Relaxed structures from a DFT study of these cases:
- an O vacancy near the interface of amorphous SiO2 on amorphous InGaZnO4
- an O vacancy with added H near the interface of amorphous SiO2 on amorphous InGaZnO4

They can include metastable forms and reference structures, such as a clean host or a free molecule. Learned potentials proposed many of the starting structures, and made any amorphous part.

A periodic cell (Ga20HIn20O149Si35Zn20, charge +3), relaxed in r2SCAN:
245
Lattice="11 0 0 0 11 0 0 0 26.3236" pbc="T T T"
O 6.366 4.426 0.043
O 4.258 7.524 0.004
O 4.142 2.795 0.055
O 7.675 9.993 0.148
Si 9.363 10.055 0.127
O 9.854 0.504 0.541
O 6.702 1.859 0.472
O 1.488 7.613 0.547
Zn 0.3 5.967 0.636
Ga 6.298 0.105 0.744
Zn 8.819 2.036 0.693
O 2.368 10.937 0.674
In 5.357 6.019 0.933
O 9.347 5.934 1.059
O 6.64 7.593 1.097
O 9.95 8.979 1.231
In 8.554 7.547 1.944
Ga 0.766 8.634 2.024
In 1.685 1.024 2.162
O 8.774 3.215 2.224
O 0.748 4.769 2.167
O 5.981 10.664 2.492
O 4.301 5.397 2.586
Zn 4.474 9.387 2.69
Zn 2.505 4.643 2.843
Ga 10.407 3.67 2.86
O 2.63 8.532 2.86
H 3.82 2.696 3.092
O 0.673 10.283 3.063
O 0.282 2.059 3.211
O 5.645 2.77 3.152
O 10.815 7.46 3.178
O 2.863 2.733 3.336
O 3.419 0.07 3.36
Zn 7.619 2.494 3.522
O 8.042 8.473 3.724
Ga 5.495 4.516 3.784
O 6.942 5.615 3.938
Zn 3.516 7.131 3.949
Zn 7.392 10.229 3.86
O 8.436 0.818 4.202
In 5.135 0.985 4.15
Zn 0.442 5.93 4.231
Ga 2.156 9.947 4.174
O 5.035 8.23 4.306
O 2.362 5.749 4.549
In 10.518 0.652 4.632
O 10.152 4.464 4.551
Zn 6.736 7.371 4.948
In 9.802 8.23 4.873
O 1.639 0.572 5.34
Ga 2.525 2.17 5.251
O 4.677 4.582 5.425
O 6.204 10.732 5.378
O 7.145 3.063 5.475
In 8.218 4.889 5.509
O 2.503 8.99 5.673
O 4.235 1.88 5.835
O 10.519 9.878 5.768
O 8.542 6.91 5.902
O 0.152 6.953 6.038
Zn 4.975 9.235 6.074
O 1.757 3.566 6.155
Ga 3.045 4.97 6.243
O 10.019 1.826 6.311
In 7.876 1.22 6.405
Zn 10.787 3.603 6.399
Ga 5.503 3.483 6.737
Ga 1.697 7.677 6.677
O 6.2 7.902 6.976
O 9.399 4.734 7.305
O 2.887 6.447 7.274
In 1.923 10.53 7.273
Ga 9.92 6.58 7.499
O 8.12 10.494 7.524
O 6.048 1.822 7.597
O 6.591 4.864 7.552
O 4.12 10.116 7.568
Zn 9.99 9.866 7.694
Ga 4.468 0.905 7.77
O 3.887 3.959 7.851
Ga 7.484 8.816 7.95
O 2.695 1.338 8.034
O 9.207 8.119 8.245
O 1.471 8.667 8.235
Zn 10.284 1.666 8.43
O 8.418 2.21 8.432
Zn 5.676 6.565 8.412
O 0.279 0.036 8.479
Ga 2.353 3.054 8.511
Ga 7.884 4.008 8.642
O 0.508 3.268 8.707
O 0.346 6.138 8.704
Ga 6.765 1.452 9.418
In 2.245 6.929 9.414
O 4.287 7.586 9.431
Ga 10.722 4.693 9.648
O 4.974 0.666 9.67
O 6.813 9.045 9.655
O 6.561 3.286 9.901
O 8.89 4.949 9.886
In 4.729 9.547 9.852
Zn 4.798 4.071 9.962
Zn 0.867 9.662 10.067
O 3.102 2.988 10.251
O 6.228 6.062 10.394
O 3.425 5.513 10.563
O 2.796 10.117 10.74
O 7.605 0.677 10.833
O 10.257 10.383 10.848
In 8.32 9.643 10.991
In 3.079 1.108 11.075
O 1.347 7.985 11.065
Ga 7.883 5.84 11.229
O 0.482 4.984 11.297
Ga 4.731 6.686 11.327
O 9.702 2.529 11.376
Zn 2.281 4.227 11.538
O 8.914 7.299 11.665
Ga 10.527 0.931 11.87
In 7.68 2.574 11.877
O 1.221 1.662 11.974
O 4.746 8.494 11.965
O 5.611 2.495 12.291
In 0.112 6.917 12.368
Zn 10.468 3.87 12.59
O 7.577 4.601 12.554
In 2.67 8.919 12.745
O 7.584 9.483 12.917
O 4.544 5.697 13.028
O 3.532 1.105 13.116
O 2.175 6.861 13.345
O 9.875 0.069 13.422
Si 5.063 1.524 13.515
O 2.425 4.164 13.452
Ga 5.745 9.18 13.493
O 5.893 0.129 13.579
Zn 8.499 7.87 13.579
O 10.24 5.517 13.667
O 10.394 8.413 13.69
O 1.339 10.197 13.679
In 5.938 4.206 13.902
Si 3.096 5.618 13.869
Zn 7.858 0.159 13.986
In 1.837 2.066 14.043
O 8.162 2.095 14.02
O 10.789 2.709 14.095
Si 10.823 9.913 14.129
O 6.553 7.662 14.296
O 4.061 9.211 14.434
O 5.105 2.512 14.761
Si 9.418 2.583 14.965
Si 9.723 5.475 15.208
O 3.423 5.663 15.44
O 8.608 6.678 15.355
O 9.018 4.057 15.503
O 6.349 5.261 15.537
Si 6.947 6.714 15.567
O 10.433 10.081 15.708
O 1.981 2.033 16.024
Si 4.044 9.694 16.008
O 9.733 1.614 16.211
O 10.943 5.681 16.218
O 5.411 10.544 16.194
O 7.924 10.828 16.253
O 2.756 10.56 16.393
Si 9.53 0.065 16.614
O 4.403 3.736 16.976
Si 3.576 5.098 16.96
O 6.597 7.431 16.958
O 4.162 8.446 17.002
Si 6.545 0.191 17.121
Si 2.445 0.986 17.135
O 6.305 1.775 17.302
O 2.076 4.847 17.533
Si 0.598 5.489 17.674
Si 5.208 7.508 17.796
Si 4.963 2.53 17.861
O 4.404 6.118 17.915
O 3.783 1.425 17.957
O 9.833 10.834 18.167
O 1.295 0.766 18.254
O 0.721 6.999 18.266
O 10.652 4.569 18.64
O 6.656 10.512 18.58
Si 10.935 0.611 19.087
O 5.73 8.117 19.21
O 5.375 3.133 19.312
O 10.267 2.042 19.449
O 2.777 8.298 19.481
Si 1.482 7.336 19.639
Si 6.005 9.629 19.756
Si 10.55 3.555 19.899
O 2.028 5.915 20.177
O 4.529 10.155 20.206
O 0.197 10.761 20.43
O 0.929 3.565 20.723
Si 4.989 3.884 20.665
O 5.265 5.488 20.661
O 0.485 8.11 20.659
Si 3.517 9.016 20.74
O 3.419 3.734 20.988
O 9.43 4.016 21.014
Si 2.075 4.604 21.093
O 6.91 9.666 21.09
Si 0.758 9.564 21.347
O 4.342 7.891 21.591
O 2.354 9.697 21.636
O 5.821 3.227 21.88
Si 5.21 6.561 21.866
O 6.768 6.823 22.235
Si 9.241 3.774 22.593
O 1.919 5.217 22.591
Si 6.936 10.236 22.613
O 6.308 0.734 22.675
O 0.026 9.6 22.777
Si 6.561 2.294 22.935
O 8.144 2.64 22.919
O 8.508 10.385 23.003
O 9.109 7.798 23.054
O 4.506 5.879 23.184
O 8.642 5.169 23.322
Si 7.966 6.697 23.272
O 10.623 3.382 23.378
Si 9.61 9.303 23.443
Si 3.053 5.394 23.701
O 6.196 9.26 23.661
O 3.288 3.892 24.296
O 5.978 2.672 24.419
O 3.147 1.048 24.765
O 2.505 6.488 24.772
O 7.44 6.765 24.84
Si 10.952 3.623 24.959
O 9.811 9.416 25.045
O 2.777 9.251 25.104
Si 2.924 2.615 25.2
O 10.996 5.201 25.257
In 6.231 8.511 25.513
O 1.309 2.82 25.551
O 9.509 3.239 25.697
In 8.529 5.121 25.702
Si 3.288 10.695 25.699
Si 2.72 7.75 25.754
Si 5.756 2.942 25.977
O 4.875 10.404 26.128

A periodic cell (Ga20HIn20O149Si35Zn20, charge +1), relaxed in r2SCAN:
245
Lattice="11 0 0 0 11 0 0 0 26.3236" pbc="T T T"
O 9.76 0.516 0.013
O 6.457 4.391 0.045
O 7.59 10.035 0.088
O 4.359 2.574 0.206
O 4.654 10.23 0.187
O 6.835 1.782 0.318
O 1.529 7.487 0.557
Zn 8.762 2.141 0.655
Zn 0.305 5.899 0.692
Ga 6.188 0.135 0.754
O 1.926 10.4 0.901
In 5.426 5.95 0.954
O 9.344 5.96 1.063
O 6.677 7.57 1.105
O 9.909 9.142 1.202
Ga 0.98 8.852 1.902
In 2.15 1.594 1.976
In 8.647 7.587 2.01
O 9.013 3.115 2.248
O 0.889 4.763 2.227
O 6.043 10.844 2.528
O 4.399 5.472 2.644
Zn 4.547 9.518 2.697
Ga 10.623 3.59 2.945
Zn 2.668 4.527 2.948
O 2.734 8.59 2.856
O 10.842 7.473 3.001
O 5.991 2.91 3.137
O 3.429 0.165 3.257
O 0.501 2.02 3.303
O 0.528 10.053 3.383
Zn 7.819 2.517 3.605
O 3.158 2.808 3.634
O 8.161 8.65 3.722
Ga 5.619 4.58 3.807
O 7.052 5.735 3.941
Zn 3.638 7.166 3.86
Zn 7.357 10.357 3.934
In 5.022 1.303 4.049
Zn 0.544 6.023 4.103
Ga 2.214 10.056 4.139
O 8.56 0.851 4.324
O 5.145 8.309 4.255
O 10.287 4.511 4.566
O 2.455 5.811 4.558
In 10.663 0.68 4.69
In 10.056 8.446 4.717
Zn 6.872 7.513 4.922
Ga 2.568 2.282 5.295
O 6.101 10.954 5.308
O 1.77 0.636 5.432
O 4.813 4.684 5.462
In 8.355 5.03 5.475
O 7.291 3.201 5.559
O 2.676 9.11 5.653
O 8.737 7.065 5.822
O 10.568 9.969 5.945
O 4.287 1.98 5.978
O 0.299 7.088 5.96
Zn 4.991 9.371 5.988
Ga 3.155 5.072 6.219
In 7.979 1.326 6.431
O 10.152 1.917 6.36
O 1.874 3.649 6.364
Zn 10.867 3.715 6.418
Ga 1.847 7.787 6.616
Ga 5.614 3.572 6.768
O 6.261 8 6.916
O 9.483 4.872 7.311
O 2.994 6.535 7.272
In 1.983 10.624 7.303
Ga 10.011 6.748 7.392
O 6.162 1.907 7.632
O 6.661 4.978 7.614
O 4.215 10.197 7.593
O 8.109 10.617 7.612
Ga 4.546 1.006 7.713
Zn 10.001 9.976 7.795
O 4.03 4.06 7.919
Ga 7.525 8.892 7.918
O 2.776 1.383 8.206
O 1.573 8.743 8.211
O 9.237 8.2 8.276
Zn 10.399 1.773 8.438
Zn 5.705 6.648 8.361
O 8.525 2.302 8.465
Ga 2.425 3.16 8.455
O 0.349 0.112 8.563
Ga 7.958 4.086 8.646
O 0.393 6.268 8.675
O 0.58 3.37 8.766
Ga 6.855 1.491 9.411
In 2.295 7.017 9.381
O 4.352 7.649 9.425
Ga 10.763 4.826 9.605
O 6.833 9.047 9.634
O 5.055 0.737 9.677
In 4.765 9.629 9.768
O 6.643 3.331 9.929
Zn 4.867 4.159 9.892
O 8.938 5 9.925
Zn 0.921 9.719 10.052
O 3.157 3.101 10.251
O 6.229 6.072 10.424
O 3.418 5.624 10.572
O 2.847 10.161 10.725
O 7.673 0.704 10.85
In 3.116 1.177 10.945
O 10.276 10.352 10.866
In 8.336 9.631 10.954
O 1.376 8.044 11.071
Ga 7.891 5.871 11.237
O 0.496 5.051 11.29
Ga 4.744 6.746 11.32
O 9.739 2.555 11.4
Zn 2.31 4.307 11.509
O 8.92 7.333 11.675
Ga 10.536 0.935 11.822
In 7.718 2.651 11.843
O 1.241 1.641 11.924
O 4.753 8.524 11.995
O 5.673 2.514 12.314
In 0.129 6.949 12.353
Zn 10.542 3.886 12.583
O 7.591 4.653 12.587
In 2.683 8.967 12.711
O 7.571 9.495 12.885
O 3.56 1.118 13.022
O 4.536 5.723 13.048
O 9.894 0.094 13.406
O 2.405 4.188 13.434
O 2.169 6.895 13.362
Si 5.067 1.536 13.497
Ga 5.738 9.199 13.512
O 5.888 0.137 13.627
Zn 8.501 7.899 13.58
O 10.255 5.532 13.667
O 10.397 8.43 13.68
O 1.351 10.219 13.706
Zn 7.87 0.206 13.826
In 5.92 4.218 13.878
Si 3.079 5.638 13.866
In 1.86 2.035 13.972
O 8.175 2.114 14.01
O 10.818 2.712 14.107
Si 10.824 9.93 14.116
O 6.583 7.712 14.346
O 4.044 9.204 14.464
O 5.054 2.527 14.744
Si 9.436 2.572 14.957
Si 9.737 5.472 15.201
O 8.618 6.667 15.382
O 9.052 4.047 15.516
O 6.338 5.273 15.523
O 3.378 5.659 15.452
Si 6.956 6.717 15.586
O 10.396 10.064 15.688
O 2.013 1.988 15.961
Si 4.013 9.655 16.042
O 9.696 1.577 16.203
O 10.967 5.685 16.21
O 5.375 10.503 16.242
O 7.89 10.76 16.355
O 2.723 10.511 16.463
Si 9.492 0.027 16.612
O 4.381 3.709 16.945
Si 3.559 5.073 16.956
O 6.587 7.404 16.995
O 4.131 8.403 17.039
Si 2.428 0.981 17.122
Si 6.507 0.138 17.175
O 6.289 1.733 17.298
O 2.076 4.828 17.581
Si 0.577 5.428 17.673
Si 4.954 2.51 17.832
Si 5.189 7.464 17.82
O 4.404 6.065 17.926
O 3.764 1.418 17.957
O 9.856 10.758 18.15
O 1.252 0.853 18.234
O 0.651 6.889 18.369
O 10.618 4.462 18.564
O 6.511 10.492 18.663
Si 10.897 0.616 19.057
O 5.406 3.144 19.26
O 5.672 8.05 19.259
O 10.101 1.989 19.387
O 2.68 8.093 19.623
Si 10.423 3.493 19.843
Si 1.314 7.236 19.784
Si 5.886 9.563 19.824
O 4.392 10.002 20.301
O 0.204 10.819 20.422
O 3.238 3.65 20.626
Si 4.833 3.823 20.588
O 1.677 5.865 20.552
O 0.293 8.16 20.638
O 0.76 3.404 20.727
O 5.088 5.42 20.73
O 9.288 4.055 20.882
Si 3.393 8.865 20.865
Si 1.926 4.396 21.162
O 6.778 9.62 21.169
Si 0.643 9.582 21.345
O 2.224 9.607 21.702
O 4.145 7.744 21.778
O 5.49 3.097 21.86
Si 5.008 6.4 22.009
O 6.546 6.78 22.314
Si 9.062 3.789 22.46
O 6.146 0.708 22.716
O 7.958 2.638 22.664
O 10.848 9.647 22.739
Si 6.768 10.216 22.686
O 1.985 4.591 22.765
Si 6.397 2.283 22.884
O 8.94 7.777 22.856
O 8.344 10.368 23.075
O 10.427 3.408 23.245
O 8.491 5.162 23.209
Si 7.832 6.671 23.234
O 4.389 5.585 23.295
Si 9.444 9.236 23.362
O 6.024 9.275 23.756
Si 2.953 5.122 23.927
O 5.962 2.766 24.368
O 2.326 6.459 24.616
Si 10.774 3.563 24.839
O 7.433 6.792 24.824
O 3.079 3.919 25.011
O 9.661 9.173 24.97
O 2.761 9.111 25.124
O 2.918 0.897 25.246
O 10.865 5.122 25.276
O 0.966 2.594 25.378
O 9.276 3.209 25.504
In 6.114 8.452 25.577
In 8.527 5.175 25.706
Si 2.688 7.588 25.703
Si 2.689 2.476 25.809
H 10.646 0.739 26.003
Si 5.825 2.912 25.955
Si 3.03 10.46 26.013
O 4.259 7.276 26.163
Si 9.231 9.936 26.307

A periodic cell (Ga20HIn20O149Si35Zn20, charge +1), relaxed in r2SCAN:
245
Lattice="11 0 0 0 11 0 0 0 26.3236" pbc="T T T"
O 6.424 4.413 0.015
O 7.625 9.903 0.1
Si 9.304 9.954 0.148
O 4.326 2.664 0.174
O 6.862 1.831 0.295
O 9.789 0.404 0.545
O 1.365 7.525 0.516
Zn 8.909 2.034 0.637
Zn 0.24 5.84 0.619
Ga 6.36 0.135 0.688
In 5.249 5.922 0.81
O 2.526 10.846 1.04
O 9.293 5.882 1.063
O 6.53 7.507 1.15
O 9.826 8.86 1.256
In 1.767 1.922 1.68
H 3.073 10.68 1.913
In 8.44 7.399 2.094
Ga 0.572 8.489 2.091
O 8.887 3.167 2.214
O 0.824 4.741 2.217
O 6.188 10.924 2.471
O 4.333 5.377 2.571
Ga 10.47 3.645 2.933
Zn 2.617 4.393 2.942
O 2.268 8.279 2.945
O 0.353 2.045 3.242
O 5.932 2.879 3.151
O 10.54 7.271 3.179
Zn 5.107 9.452 3.225
O 3.57 10.693 3.242
O 0.409 9.995 3.345
O 3.064 2.58 3.518
Zn 7.759 2.461 3.557
Ga 5.614 4.585 3.743
Zn 3.496 7.016 3.654
O 8.022 8.585 3.8
In 4.904 1.233 3.903
O 7.085 5.693 3.917
Zn 7.439 10.387 3.993
Ga 2.136 9.835 4.055
Zn 0.51 5.946 4.214
O 5.027 7.939 4.344
O 8.54 0.87 4.42
O 2.402 5.641 4.545
In 10.675 0.627 4.641
O 10.23 4.453 4.622
In 9.904 8.388 4.839
Zn 6.811 7.408 5.027
O 5.795 10.608 5.041
O 1.776 0.546 5.327
Ga 2.559 2.196 5.266
O 4.818 4.634 5.416
In 8.325 4.981 5.513
O 7.285 3.154 5.575
O 2.642 9.038 5.67
O 4.311 1.917 5.898
O 8.655 7.01 5.937
O 0.242 7.031 6.015
O 10.625 9.916 5.957
Zn 4.809 9.173 6.05
Ga 3.168 5.009 6.2
O 1.886 3.568 6.342
O 10.245 1.848 6.391
Zn 10.878 3.673 6.444
In 8.114 1.399 6.515
Ga 1.806 7.72 6.639
Ga 5.622 3.498 6.71
O 6.203 7.937 6.971
In 1.914 10.569 7.237
O 9.477 4.818 7.349
O 2.954 6.456 7.275
O 8.111 10.528 7.417
Ga 9.979 6.699 7.47
Ga 4.518 0.942 7.649
O 6.163 1.806 7.606
O 6.656 4.922 7.594
O 4.172 10.137 7.629
Zn 9.981 9.937 7.791
O 4.041 3.985 7.877
Ga 7.491 8.868 7.912
O 2.741 1.338 8.082
O 1.562 8.697 8.222
O 9.204 8.179 8.32
Ga 2.418 3.101 8.406
Zn 5.718 6.589 8.401
Zn 10.425 1.737 8.507
O 8.54 2.28 8.493
O 0.334 0.056 8.577
Ga 7.952 4.066 8.657
O 0.373 6.24 8.723
O 0.58 3.344 8.755
Ga 6.755 1.483 9.432
In 2.293 6.976 9.395
O 4.339 7.617 9.443
Ga 10.766 4.777 9.629
O 6.817 9.119 9.619
O 4.979 0.736 9.672
In 4.727 9.61 9.768
O 6.608 3.323 9.911
Zn 4.823 4.112 9.853
O 8.94 4.959 9.948
Zn 0.914 9.689 10.058
O 3.118 3.05 10.21
O 6.273 6.11 10.413
O 3.458 5.564 10.561
O 7.642 0.705 10.823
O 2.832 10.142 10.756
O 10.279 10.346 10.899
In 3.119 1.154 10.982
In 8.328 9.645 10.957
O 1.383 8.016 11.075
Ga 7.913 5.868 11.248
O 0.517 5.022 11.301
Ga 4.763 6.729 11.314
O 9.75 2.523 11.404
Zn 2.325 4.266 11.505
O 8.94 7.331 11.681
In 7.728 2.627 11.846
Ga 10.557 0.915 11.871
O 1.254 1.639 11.958
O 4.766 8.514 11.994
O 5.68 2.506 12.308
In 0.138 6.94 12.361
Zn 10.546 3.871 12.583
O 7.599 4.633 12.577
In 2.696 8.954 12.726
O 7.591 9.505 12.894
O 3.575 1.119 13.049
O 4.561 5.723 13.041
O 2.441 4.181 13.433
O 2.188 6.885 13.36
O 9.908 0.083 13.45
Si 5.088 1.537 13.506
Ga 5.755 9.199 13.506
O 5.912 0.141 13.629
Zn 8.518 7.907 13.582
O 10.253 5.524 13.653
O 10.416 8.419 13.708
O 1.366 10.203 13.723
Zn 7.887 0.195 13.91
In 5.943 4.221 13.883
Si 3.107 5.636 13.865
In 1.884 2.053 14.002
O 8.198 2.118 14.02
O 10.838 2.717 14.11
Si 10.845 9.917 14.152
O 6.597 7.71 14.338
O 4.068 9.221 14.464
O 5.085 2.533 14.749
Si 9.459 2.583 14.966
Si 9.757 5.483 15.196
O 3.414 5.666 15.448
O 8.635 6.675 15.376
O 9.079 4.058 15.526
O 6.362 5.278 15.526
Si 6.975 6.724 15.585
O 10.428 10.063 15.727
O 2.034 2.018 15.988
Si 4.045 9.684 16.041
O 9.74 1.593 16.207
O 0.003 5.721 16.178
O 5.407 10.535 16.235
O 7.922 10.801 16.331
O 2.757 10.541 16.46
Si 9.528 0.05 16.633
O 4.395 3.731 16.96
Si 3.586 5.103 16.965
O 6.617 7.421 16.989
O 4.169 8.429 17.032
Si 2.457 1.002 17.14
Si 6.538 0.175 17.169
O 6.312 1.768 17.305
O 2.096 4.889 17.58
Si 0.602 5.502 17.654
Si 5.224 7.495 17.823
Si 4.978 2.539 17.853
O 4.437 6.096 17.929
O 3.794 1.438 17.972
O 1.28 0.858 18.247
O 9.868 10.815 18.18
O 0.675 6.979 18.315
O 10.627 4.558 18.547
O 6.574 10.517 18.645
Si 10.918 0.683 19.077
O 5.425 3.177 19.279
O 5.715 8.092 19.251
O 10.151 2.081 19.357
O 2.696 8.197 19.566
Si 1.321 7.354 19.733
Si 10.426 3.591 19.828
Si 5.942 9.605 19.819
O 4.445 10.071 20.264
O 3.219 3.79 20.536
O 1.67 5.997 20.53
O 0.206 10.933 20.47
Si 4.821 3.865 20.593
O 0.298 8.284 20.573
O 0.744 3.547 20.742
O 9.243 4.129 20.822
O 5.167 5.441 20.772
Si 3.421 8.948 20.814
Si 1.932 4.531 21.136
O 6.842 9.668 21.151
Si 0.659 9.666 21.352
O 4.19 7.816 21.694
O 2.255 9.678 21.666
O 5.346 3.056 21.878
Si 5.08 6.503 21.987
O 6.62 6.884 22.276
Si 9.001 3.859 22.399
O 7.875 2.726 22.578
O 6.167 0.706 22.725
O 2.054 4.729 22.738
Si 6.826 10.224 22.69
O 10.898 9.679 22.759
Si 6.345 2.292 22.864
O 9.001 7.836 23.007
O 8.389 10.407 23.109
O 10.368 3.454 23.158
O 8.463 5.214 23.193
O 4.437 5.777 23.311
Si 7.852 6.745 23.27
Si 9.517 9.316 23.472
O 6.086 9.234 23.711
Si 2.977 5.343 23.899
O 5.936 2.772 24.353
O 2.294 6.678 24.54
Si 10.776 3.615 24.731
O 7.392 6.786 24.849
O 3.179 4.178 25.024
O 2.992 1.068 25.097
O 1.103 2.776 25.107
O 9.793 9.337 25.059
O 10.815 5.178 25.182
O 2.665 9.31 25.258
O 9.351 3.186 25.498
Si 2.738 2.659 25.635
In 6.142 8.481 25.582
In 8.481 5.116 25.693
Si 2.576 7.743 25.73
Si 5.825 2.917 25.943
Si 3.284 10.681 25.893
O 4.137 7.402 26.204
O 4.885 10.367 26.182

A periodic cell (Ga20HIn20O149Si35Zn20, charge +1), relaxed in r2SCAN:
245
Lattice="11 0 0 0 11 0 0 0 26.3236" pbc="T T T"
O 6.397 4.407 0.05
Si 9.267 9.978 0.036
O 4.69 10.266 0.02
O 7.591 9.975 0.07
O 9.765 0.479 0.297
O 6.679 1.809 0.367
Zn 8.745 2.05 0.631
O 1.585 7.44 0.553
Ga 6.207 0.077 0.734
Zn 0.347 5.898 0.708
O 1.951 10.274 0.712
In 5.471 5.972 1.091
O 6.797 7.509 1.092
O 9.384 5.858 1.185
O 9.956 9.021 1.165
In 0.807 1.035 1.343
Ga 0.947 8.779 1.913
In 8.696 7.559 2.049
O 8.944 3.052 2.255
O 0.856 4.797 2.272
O 6.06 10.772 2.493
O 4.321 5.439 2.676
Zn 4.574 9.465 2.815
Ga 10.45 3.768 2.925
O 2.613 8.554 2.886
Zn 2.616 4.413 2.993
O 5.918 2.906 3.139
O 10.827 7.549 3.107
O 0.563 10.334 3.165
O 3.558 10.976 3.43
H 1.302 2.315 3.453
Zn 7.745 2.489 3.621
O 3.061 2.736 3.725
O 8.09 8.597 3.759
O 0.423 2.437 3.882
Ga 5.529 4.553 3.855
Zn 3.515 7.144 3.894
Zn 7.34 10.355 3.919
O 6.964 5.705 3.98
In 4.923 1.324 4.052
Ga 2.156 10.086 4.13
Zn 0.513 6.037 4.155
O 8.554 0.832 4.309
O 5.062 8.236 4.31
O 10.094 4.658 4.557
O 2.39 5.757 4.605
In 10.611 0.643 4.769
In 9.891 8.329 4.856
Zn 6.777 7.473 4.952
O 6.102 10.977 5.309
Ga 2.53 2.274 5.409
O 1.715 0.627 5.476
O 4.75 4.666 5.514
O 7.202 3.142 5.568
In 8.197 5.011 5.588
O 2.556 9.085 5.651
O 8.602 7.038 5.949
O 10.607 9.882 5.912
O 0.214 7.019 6.035
Zn 4.974 9.397 5.991
O 4.261 1.974 6.051
Zn 10.78 3.685 6.29
Ga 3.093 5.052 6.274
In 7.881 1.267 6.435
O 10.055 1.891 6.4
O 1.798 3.638 6.469
Ga 1.769 7.765 6.635
Ga 5.54 3.515 6.798
O 6.192 7.983 6.951
O 9.45 4.803 7.342
O 2.938 6.531 7.299
In 1.963 10.582 7.318
Ga 9.974 6.665 7.491
O 8.132 10.515 7.511
O 6.645 4.931 7.6
O 4.175 10.176 7.602
O 6.121 1.863 7.688
Ga 4.498 0.982 7.773
Zn 10.001 9.911 7.782
Ga 7.508 8.834 7.926
O 3.984 4.042 7.962
O 2.728 1.354 8.248
O 1.514 8.709 8.24
O 9.222 8.155 8.331
Zn 10.349 1.745 8.437
Zn 5.667 6.62 8.369
O 0.308 0.076 8.55
O 8.466 2.248 8.51
Ga 2.363 3.135 8.496
Ga 7.931 4.042 8.672
O 0.367 6.197 8.731
O 0.539 3.282 8.888
In 2.26 6.992 9.401
O 4.318 7.632 9.442
Ga 6.804 1.491 9.467
O 6.819 9.074 9.636
O 5.01 0.713 9.724
Ga 10.736 4.754 9.662
In 4.742 9.604 9.796
Zn 4.819 4.139 9.917
O 8.908 4.977 9.943
O 6.599 3.334 9.958
Zn 0.882 9.706 10.059
O 3.129 3.081 10.284
O 6.222 6.087 10.413
O 3.401 5.605 10.59
O 2.81 10.143 10.738
O 7.635 0.703 10.894
O 10.256 10.362 10.891
In 3.074 1.157 10.967
In 8.319 9.637 10.965
O 1.347 8.034 11.082
Ga 7.872 5.872 11.245
O 0.482 5.043 11.331
Ga 4.73 6.741 11.314
O 9.713 2.557 11.431
Zn 2.29 4.293 11.535
O 8.903 7.336 11.681
Ga 10.516 0.939 11.852
In 7.699 2.655 11.879
O 1.218 1.646 11.959
O 4.748 8.528 11.981
O 5.652 2.529 12.338
In 0.106 6.952 12.365
Zn 10.522 3.886 12.608
O 7.561 4.663 12.6
In 2.667 8.965 12.707
O 7.567 9.502 12.901
O 3.542 1.115 13.04
O 4.527 5.735 13.046
O 9.885 0.098 13.441
O 2.155 6.903 13.371
Si 5.048 1.538 13.511
O 2.405 4.197 13.461
Ga 5.737 9.204 13.494
O 5.883 0.148 13.629
Zn 8.489 7.901 13.584
O 10.214 5.54 13.665
O 10.383 8.434 13.706
O 1.344 10.213 13.71
Zn 7.863 0.206 13.873
In 5.889 4.221 13.889
Si 3.074 5.654 13.87
In 1.853 2.052 13.993
O 8.166 2.121 14.04
O 10.809 2.732 14.133
Si 10.823 9.932 14.137
O 6.559 7.701 14.329
O 4.05 9.222 14.439
O 5.023 2.526 14.761
Si 9.427 2.591 14.979
Si 9.713 5.483 15.201
O 8.601 6.682 15.384
O 9.031 4.063 15.535
O 6.33 5.271 15.53
O 3.399 5.692 15.45
Si 6.94 6.719 15.574
O 10.43 10.085 15.719
O 1.988 2.007 15.984
Si 4.028 9.673 16.012
O 9.713 1.609 16.229
O 10.958 5.698 16.186
O 5.396 10.509 16.235
O 7.914 10.795 16.308
O 2.743 10.533 16.423
Si 9.514 0.056 16.62
O 4.382 3.741 16.957
Si 3.562 5.106 16.954
O 6.587 7.415 16.981
O 4.134 8.412 16.994
Si 6.534 0.174 17.138
Si 2.44 0.983 17.113
O 6.297 1.765 17.265
O 2.068 4.855 17.545
Si 0.587 5.494 17.646
Si 4.959 2.526 17.817
Si 5.19 7.496 17.799
O 3.778 1.427 17.937
O 4.393 6.103 17.932
O 1.29 0.797 18.242
O 0.686 7.002 18.249
O 9.844 10.808 18.17
O 10.631 4.565 18.589
O 6.601 10.542 18.628
Si 10.931 0.62 19.068
O 5.69 8.122 19.215
O 5.397 3.128 19.26
O 10.225 2.04 19.4
O 2.731 8.275 19.492
Si 1.417 7.34 19.635
Si 10.52 3.551 19.845
Si 5.95 9.628 19.781
O 1.921 5.923 20.211
O 4.466 10.124 20.241
O 0.213 10.806 20.43
Si 4.973 3.871 20.605
O 5.272 5.469 20.623
O 0.409 8.146 20.617
O 0.898 3.531 20.672
Si 3.469 8.969 20.767
O 3.389 3.74 20.861
O 9.399 4.031 20.937
Si 2.035 4.574 21.065
O 6.832 9.644 21.127
Si 0.715 9.577 21.337
O 4.27 7.821 21.608
O 2.306 9.654 21.66
O 5.76 3.18 21.825
Si 5.167 6.503 21.86
O 6.699 6.834 22.245
Si 9.191 3.777 22.517
O 1.919 5.11 22.591
O 6.246 0.723 22.699
Si 6.861 10.218 22.654
O 8.123 2.601 22.783
O 10.958 9.614 22.751
Si 6.538 2.29 22.894
O 9.066 7.77 22.914
O 8.445 10.366 22.991
O 4.497 5.726 23.136
O 8.579 5.148 23.218
Si 7.941 6.667 23.226
O 10.574 3.427 23.308
Si 9.538 9.256 23.382
Si 3.088 5.154 23.686
O 6.134 9.265 23.724
O 3.308 3.587 24.102
O 6.02 2.747 24.366
O 7.488 6.755 24.808
Si 10.88 3.666 24.895
O 2.59 6.154 24.866
O 2.853 8.974 25.029
O 9.706 9.27 24.983
O 2.91 0.853 25.099
Si 2.874 2.497 25.223
O 10.872 5.237 25.271
O 1.262 2.893 25.416
O 9.437 3.237 25.613
In 6.208 8.421 25.555
In 8.552 5.175 25.775
Si 2.798 7.499 25.756
Si 5.76 2.951 25.931
Si 3.087 10.38 25.87
O 4.148 2.792 26.3
O 4.363 7.335 26.285
